Relaxed structures from a DFT study of AlH2(acac) adsorbed on Al/Rh-terminated RhAl(110)

They can include metastable forms and reference structures, such as a clean host or a free molecule. Learned potentials proposed many of the starting structures, and made any amorphous part.

A slab (Al33C5H9O2Rh32), relaxed in rev-vdW-DF2 with the first 32 atoms held:
81
Lattice="10.3569 0 0 -3.4523 9.7646 0 0 0 25" pbc="T T F"
Rh 0.863 1.221 6
Al 3.452 1.221 6
Rh 6.042 1.221 6
Al 8.631 1.221 6
Al 0 3.662 6
Rh 2.589 3.662 6
Al 5.178 3.662 6
Rh 7.768 3.662 6
Rh -0.863 6.103 6
Al 1.726 6.103 6
Rh 4.315 6.103 6
Al 6.905 6.103 6
Al -1.726 8.544 6
Rh 0.863 8.544 6
Al 3.452 8.544 6
Rh 6.042 8.544 6
Al 0 0 8.114
Rh 2.589 0 8.114
Al 5.178 0 8.114
Rh 7.768 0 8.114
Rh -0.863 2.441 8.114
Al 1.726 2.441 8.114
Rh 4.315 2.441 8.114
Al 6.905 2.441 8.114
Al -1.726 4.882 8.114
Rh 0.863 4.882 8.114
Al 3.452 4.882 8.114
Rh 6.042 4.882 8.114
Rh -2.589 7.324 8.114
Al 0 7.324 8.114
Rh 2.589 7.324 8.114
Al 5.179 7.324 8.114
Rh 0.858 1.225 10.183
Al 3.452 1.22 10.241
Rh 6.046 1.217 10.183
Rh 2.553 3.683 10.21
Al 5.183 3.659 10.242
Rh 7.773 3.658 10.183
Rh -0.831 6.076 10.21
Rh 4.284 6.127 10.203
Al 6.904 6.102 10.241
Al -1.73 8.547 10.242
Rh 0.896 8.523 10.203
Rh 6.037 8.547 10.183
Al 3.466 8.563 10.246
Al 8.631 1.221 10.261
Al -0.012 3.644 10.255
Al 1.724 6.1 10.26
Rh 2.585 0.015 12.245
Rh 4.319 2.427 12.245
Rh 6.057 4.883 12.245
Rh 7.753 7.322 12.244
Rh -0.86 2.445 12.268
Rh 4.311 9.759 12.265
Al 5.157 0.02 12.427
Al 1.745 2.418 12.434
Al 6.899 2.443 12.445
Al 3.526 4.836 12.359
Rh 0.856 4.871 12.443
Al 8.604 4.892 12.434
Rh 2.603 7.341 12.411
Al 5.205 7.31 12.428
Al -0.068 7.377 12.356
Al -3.448 9.76 12.445
H 2.863 7.728 13.991
H 0.634 4.555 14.064
Al 1.72 6.107 14.362
O 2.909 5.505 15.611
O 0.706 7.039 15.561
H 0.311 9.554 16.352
H 5.374 6.002 16.492
C 3.274 6.25 16.606
C 1.249 7.667 16.555
C 2.519 7.344 17.06
C 0.432 8.778 17.128
C 4.573 5.874 17.24
H -0.579 8.409 17.357
H 4.557 4.805 17.498
H 2.907 7.928 17.892
H 0.886 9.22 18.022
H 4.798 6.474 18.128

A slab (Al33C5H9O2Rh32), relaxed in rev-vdW-DF2 with the first 32 atoms held:
81
Lattice="10.3569 0 0 -3.4523 9.7646 0 0 0 25" pbc="T T F"
Rh 0.863 1.221 6
Al 3.452 1.221 6
Rh 6.042 1.221 6
Al 8.631 1.221 6
Al 0 3.662 6
Rh 2.589 3.662 6
Al 5.178 3.662 6
Rh 7.768 3.662 6
Rh -0.863 6.103 6
Al 1.726 6.103 6
Rh 4.315 6.103 6
Al 6.905 6.103 6
Al -1.726 8.544 6
Rh 0.863 8.544 6
Al 3.452 8.544 6
Rh 6.042 8.544 6
Al 0 0 8.114
Rh 2.589 0 8.114
Al 5.178 0 8.114
Rh 7.768 0 8.114
Rh -0.863 2.441 8.114
Al 1.726 2.441 8.114
Rh 4.315 2.441 8.114
Al 6.905 2.441 8.114
Al -1.726 4.882 8.114
Rh 0.863 4.882 8.114
Al 3.452 4.882 8.114
Rh 6.042 4.882 8.114
Rh -2.589 7.324 8.114
Al 0 7.324 8.114
Rh 2.589 7.324 8.114
Al 5.179 7.324 8.114
Rh 0.859 1.224 10.183
Al 3.449 1.223 10.243
Rh 6.075 1.199 10.204
Al 8.645 1.24 10.245
Rh 2.584 3.666 10.184
Al 5.178 3.661 10.24
Rh 7.772 3.658 10.183
Rh -0.857 6.099 10.183
Rh 4.279 6.124 10.21
Al 6.91 6.1 10.241
Al -1.725 8.544 10.241
Rh 0.895 8.517 10.211
Rh 6.012 8.568 10.201
Al 0 3.662 10.261
Al 1.714 6.086 10.255
Al 3.45 8.541 10.26
Rh 4.311 2.457 12.246
Rh 6.044 4.868 12.243
Rh -2.573 7.326 12.245
Rh -0.877 9.764 12.246
Rh 9.489 2.436 12.265
Rh 0.866 4.886 12.269
Rh 7.779 0.022 12.408
Al 5.112 0.054 12.363
Al 1.73 2.437 12.445
Al 6.883 2.462 12.429
Al 3.47 4.862 12.434
Al 8.625 4.885 12.444
Al -0.028 7.334 12.435
Rh 2.581 7.316 12.445
Al 5.254 7.277 12.352
Al -3.426 9.751 12.424
H 8.098 0.376 13.983
H 2.356 7.01 14.068
Al 3.482 8.531 14.361
O 4.739 7.832 15.489
O 2.601 9.446 15.67
H 7.295 8.253 16.125
C 5.226 8.535 16.462
C 6.702 0.244 16.643
H 5.805 2.163 16.617
C 6.572 8.107 16.946
C 4.548 9.632 17.02
H 6.56 7.027 17.157
C 5.971 1.346 17.339
H 4.976 0.991 17.643
H 8.478 0.409 17.833
H 6.901 8.664 17.83
H 6.517 1.73 18.208

A slab (Al33C5H9O2Rh32), relaxed in rev-vdW-DF2 with the first 32 atoms held:
81
Lattice="10.3569 0 0 -3.4523 9.7646 0 0 0 25" pbc="T T F"
Rh 0.863 1.221 6
Al 3.452 1.221 6
Rh 6.042 1.221 6
Al 8.631 1.221 6
Al 0 3.662 6
Rh 2.589 3.662 6
Al 5.178 3.662 6
Rh 7.768 3.662 6
Rh -0.863 6.103 6
Al 1.726 6.103 6
Rh 4.315 6.103 6
Al 6.905 6.103 6
Al -1.726 8.544 6
Rh 0.863 8.544 6
Al 3.452 8.544 6
Rh 6.042 8.544 6
Al 0 0 8.114
Rh 2.589 0 8.114
Al 5.178 0 8.114
Rh 7.768 0 8.114
Rh -0.863 2.441 8.114
Al 1.726 2.441 8.114
Rh 4.315 2.441 8.114
Al 6.905 2.441 8.114
Al -1.726 4.882 8.114
Rh 0.863 4.882 8.114
Al 3.452 4.882 8.114
Rh 6.042 4.882 8.114
Rh -2.589 7.324 8.114
Al 0 7.324 8.114
Rh 2.589 7.324 8.114
Al 5.179 7.324 8.114
Rh 0.869 1.217 10.183
Rh 6.005 1.242 10.21
Al 8.636 1.218 10.241
Rh 2.621 3.635 10.211
Al 0.001 3.661 10.241
Rh 7.738 3.685 10.201
Rh -0.868 6.106 10.183
Al 1.723 6.105 10.243
Rh 4.349 6.081 10.204
Al 6.918 6.122 10.246
Rh 0.858 8.548 10.184
Al 3.452 8.543 10.24
Rh 6.046 8.54 10.183
Al 3.44 1.203 10.255
Al 5.176 3.659 10.26
Al -1.726 8.544 10.261
Rh -0.848 2.443 12.245
Rh 0.849 4.881 12.246
Rh 2.584 7.338 12.246
Rh 4.318 9.75 12.243
Rh 2.591 0.004 12.268
Rh 7.763 7.318 12.265
Al 10.351 0.003 12.444
Rh 4.305 2.432 12.443
Al 6.98 2.393 12.351
Al 1.698 2.451 12.434
Al -1.7 4.869 12.424
Al 3.386 4.936 12.365
Rh 6.051 4.904 12.411
Al 0.003 7.319 12.445
Al 5.157 7.344 12.431
Al 1.744 9.744 12.434
H 6.378 5.241 13.989
H 4.077 2.122 14.064
Al 5.212 3.638 14.361
O 6.476 2.906 15.462
O 4.353 4.532 15.699
H 9.037 3.281 16.093
C 6.973 3.574 16.454
C 5.008 5.055 16.688
H 4.112 6.975 16.733
C 8.318 3.12 16.916
C 6.305 4.657 17.05
H 8.297 2.035 17.097
C 4.286 6.135 17.426
H 3.294 5.77 17.729
H 8.659 3.65 17.812
H 6.788 5.168 17.88
H 4.84 6.491 18.302

A slab (Al33C5H9O2Rh32), relaxed in rev-vdW-DF2 with the first 32 atoms held:
81
Lattice="10.3569 0 0 -3.4523 9.7646 0 0 0 25" pbc="T T F"
Rh 0.863 1.221 6
Al 3.452 1.221 6
Rh 6.042 1.221 6
Al 8.631 1.221 6
Al 0 3.662 6
Rh 2.589 3.662 6
Al 5.178 3.662 6
Rh 7.768 3.662 6
Rh -0.863 6.103 6
Al 1.726 6.103 6
Rh 4.315 6.103 6
Al 6.905 6.103 6
Al -1.726 8.544 6
Rh 0.863 8.544 6
Al 3.452 8.544 6
Rh 6.042 8.544 6
Al 0 0 8.114
Rh 2.589 0 8.114
Al 5.178 0 8.114
Rh 7.768 0 8.114
Rh -0.863 2.441 8.114
Al 1.726 2.441 8.114
Rh 4.315 2.441 8.114
Al 6.905 2.441 8.114
Al -1.726 4.882 8.114
Rh 0.863 4.882 8.114
Al 3.452 4.882 8.114
Rh 6.042 4.882 8.114
Rh -2.589 7.324 8.114
Al 0 7.324 8.114
Rh 2.589 7.324 8.114
Al 5.179 7.324 8.114
Rh 0.869 1.217 10.184
Rh 6.006 1.242 10.212
Al 8.635 1.219 10.243
Rh 2.622 3.635 10.21
Al -0.001 3.661 10.24
Rh 7.736 3.686 10.203
Rh -0.868 6.106 10.183
Al 1.722 6.107 10.241
Rh 4.347 6.083 10.2
Al 6.919 6.124 10.244
Rh 0.858 8.549 10.184
Al 3.452 8.545 10.241
Rh 6.046 8.541 10.183
Al 3.441 1.204 10.256
Al 5.176 3.658 10.259
Al -1.726 8.545 10.261
Rh -0.846 2.442 12.246
Rh 0.849 4.881 12.243
Rh 2.586 7.34 12.245
Rh 4.319 9.752 12.246
Rh 2.592 0.004 12.269
Rh 7.765 7.318 12.264
Al 10.352 0.002 12.445
Rh 4.312 2.433 12.447
Al 6.978 2.398 12.363
Al 1.701 2.451 12.435
Al -1.699 4.869 12.428
Al 3.384 4.939 12.353
Rh 6.06 4.902 12.404
Al 0.004 7.319 12.445
Al 5.157 7.344 12.423
Al 1.745 9.742 12.435
H 6.287 5.332 13.976
H 4.101 2.123 14.072
Al 5.161 3.69 14.36
O 4.095 4.651 15.492
O 6.332 3.177 15.661
H 3.66 7.219 16.09
C 4.613 5.364 16.442
H 8.775 3.812 16.536
C 6.667 3.998 16.608
C 3.771 6.499 16.921
C 5.886 5.103 16.978
H 2.759 6.135 17.15
C 7.968 3.696 17.279
H 7.982 2.643 17.594
H 6.254 5.753 17.769
H 4.201 7.006 17.791
H 8.162 4.35 18.136

A slab (Al33C5H9O2Rh32), relaxed in rev-vdW-DF2 with the first 32 atoms held:
81
Lattice="10.3569 0 0 -3.4523 9.7646 0 0 0 25" pbc="T T F"
Rh 0.863 1.221 6
Al 3.452 1.221 6
Rh 6.042 1.221 6
Al 8.631 1.221 6
Al 0 3.662 6
Rh 2.589 3.662 6
Al 5.178 3.662 6
Rh 7.768 3.662 6
Rh -0.863 6.103 6
Al 1.726 6.103 6
Rh 4.315 6.103 6
Al 6.905 6.103 6
Al -1.726 8.544 6
Rh 0.863 8.544 6
Al 3.452 8.544 6
Rh 6.042 8.544 6
Al 0 0 8.114
Rh 2.589 0 8.114
Al 5.178 0 8.114
Rh 7.768 0 8.114
Rh -0.863 2.441 8.114
Al 1.726 2.441 8.114
Rh 4.315 2.441 8.114
Al 6.905 2.441 8.114
Al -1.726 4.882 8.114
Rh 0.863 4.882 8.114
Al 3.452 4.882 8.114
Rh 6.042 4.882 8.114
Rh -2.589 7.324 8.114
Al 0 7.324 8.114
Rh 2.589 7.324 8.114
Al 5.179 7.324 8.114
Rh 0.859 1.224 10.183
Al 3.45 1.223 10.243
Rh 6.075 1.199 10.204
Al 8.645 1.24 10.244
Rh 2.584 3.666 10.184
Al 5.178 3.66 10.24
Rh 7.772 3.658 10.182
Rh -0.857 6.099 10.183
Rh 4.279 6.124 10.21
Al 6.91 6.1 10.241
Al -1.725 8.544 10.241
Rh 0.895 8.518 10.211
Rh 6.012 8.567 10.2
Al 0.001 3.662 10.261
Al 1.714 6.086 10.256
Al 3.45 8.541 10.26
Rh 2.576 -0.001 12.246
Rh 4.311 2.457 12.246
Rh 6.045 4.868 12.242
Rh -2.573 7.326 12.245
Rh 9.489 2.436 12.264
Rh 0.866 4.887 12.269
Rh 7.778 0.024 12.407
Al 5.113 0.054 12.366
Al 1.73 2.437 12.445
Al 6.883 2.462 12.43
Al 3.47 4.862 12.435
Al 8.625 4.885 12.444
Al -0.028 7.334 12.434
Rh 2.581 7.317 12.445
Al 5.255 7.276 12.35
Al -3.426 9.752 12.423
H 8.122 0.363 13.98
H 2.354 7.015 14.069
Al 3.494 8.524 14.36
O 4.77 7.792 15.448
O 2.662 9.436 15.703
H 7.35 8.172 16.013
C 5.296 8.478 16.413
C 6.799 0.214 16.662
H 5.933 2.147 16.683
C 6.648 8.027 16.854
C 4.65 9.58 16.998
H 6.628 6.945 17.053
C 6.105 1.318 17.39
H 5.112 0.975 17.716
H 7.01 8.57 17.734
H 8.611 0.343 17.803
H 6.679 1.683 18.248
